Relaxed structures: SnS2

In SnS2, one Sn atom in 12 (site 2 of 2) was replaced by V or Ta. All runs used one cell of 36 atoms, in which the atoms and the lattice relaxed.

SnS2 (R-3m), relaxed in rVV10:
{"group": "R-3m", "cell": {"a": 3.743, "c": 52.555}, "sites": [["S", "6c", 0, 0, 0.1397], ["S", "6c", 0, 0, 0.2503], ["S", "6c", 0, 0, 0.3617], ["Sn", "3a", 0, 0, 0], ["Sn", "6c", 0, 0, 0.4447]]}

V substituting for Sn (site 2 of 2) in SnS2 (R-3m), 1 in 12, spin-polarized, relaxed in rVV10:
{"group": "R3m", "cell": {"a": 7.456, "c": 52.194}, "sites": [["S", "3a", 0, 0, 0.14], ["S", "3a", 0, 0, 0.2498], ["S", "3a", 0, 0, 0.3622], ["S", "3a", 0, 0, 0.6385], ["S", "3a", 0, 0, 0.7495], ["S", "3a", 0, 0, 0.8591], ["S", "9b", 0.0003, 0.5001, 0.6384], ["S", "9b", 0.0206, 0.5103, 0.1388], ["S", "9b", 0.1669, 0.3337, 0.1927], ["S", "9b", 0.1669, 0.3338, 0.6957], ["S", "9b", 0.167, 0.3339, 0.5832], ["S", "9b", 0.1818, 0.3636, 0.0848], ["Sn", "3a", 0, 0, 0.0004], ["Sn", "3a", 0, 0, 0.5547], ["Sn", "9b", 0.0001, 0.5, 0.5545], ["Sn", "9b", 0.0003, 0.5001, 0.0004], ["Sn", "9b", 0.171, 0.3419, 0.7763], ["V", "3a", 0, 0, 0.4514]]}

V substituting for Sn (site 2 of 2) in SnS2 (R-3m), 1 in 12, spin-polarized, relaxed in r2SCAN+D3(BJ):
{"group": "R3m", "cell": {"a": 7.292, "c": 53.129}, "sites": [["S", "3a", 0, 0, 0.1395], ["S", "3a", 0, 0, 0.2505], ["S", "3a", 0, 0, 0.3603], ["S", "3a", 0, 0, 0.6387], ["S", "3a", 0, 0, 0.7489], ["S", "3a", 0, 0, 0.8612], ["S", "9b", 0.0002, 0.5001, 0.1394], ["S", "9b", 0.0131, 0.5066, 0.6378], ["S", "9b", 0.1668, 0.3336, 0.1947], ["S", "9b", 0.1668, 0.3336, 0.0823], ["S", "9b", 0.1669, 0.3337, 0.6938], ["S", "9b", 0.179, 0.358, 0.5855], ["Sn", "3a", 0, 0, 0.0547], ["Sn", "3a", 0, 0, 0.5004], ["Sn", "9b", 0.0001, 0.5, 0.0546], ["Sn", "9b", 0.0002, 0.5001, 0.5004], ["Sn", "9b", 0.1698, 0.3397, 0.2767], ["V", "3a", 0, 0, 0.9501]]}

Ta substituting for Sn (site 2 of 2) in SnS2 (R-3m), 1 in 12, spin-polarized, relaxed in rVV10:
{"group": "R3m", "cell": {"a": 7.48, "c": 52.553}, "sites": [["S", "3a", 0, 0, 0.1393], ["S", "3a", 0, 0, 0.2504], ["S", "3a", 0, 0, 0.3616], ["S", "3a", 0, 0, 0.6384], ["S", "3a", 0, 0, 0.7489], ["S", "3a", 0, 0, 0.8603], ["S", "9b", 0.0001, 0.5, 0.2503], ["S", "9b", 0.0004, 0.5002, 0.8603], ["S", "9b", 0.0004, 0.5002, 0.6384], ["S", "9b", 0.011, 0.5055, 0.1392], ["S", "9b", 0.1667, 0.3334, 0.6951], ["S", "9b", 0.18, 0.3601, 0.0839], ["Sn", "3a", 0, 0, 0.0001], ["Sn", "3a", 0, 0, 0.5553], ["Sn", "9b", 0, 0.5, 0.5553], ["Sn", "9b", 0.0001, 0.5001, 0.0001], ["Sn", "9b", 0.1702, 0.3404, 0.7761], ["Ta", "3a", 0, 0, 0.45]]}
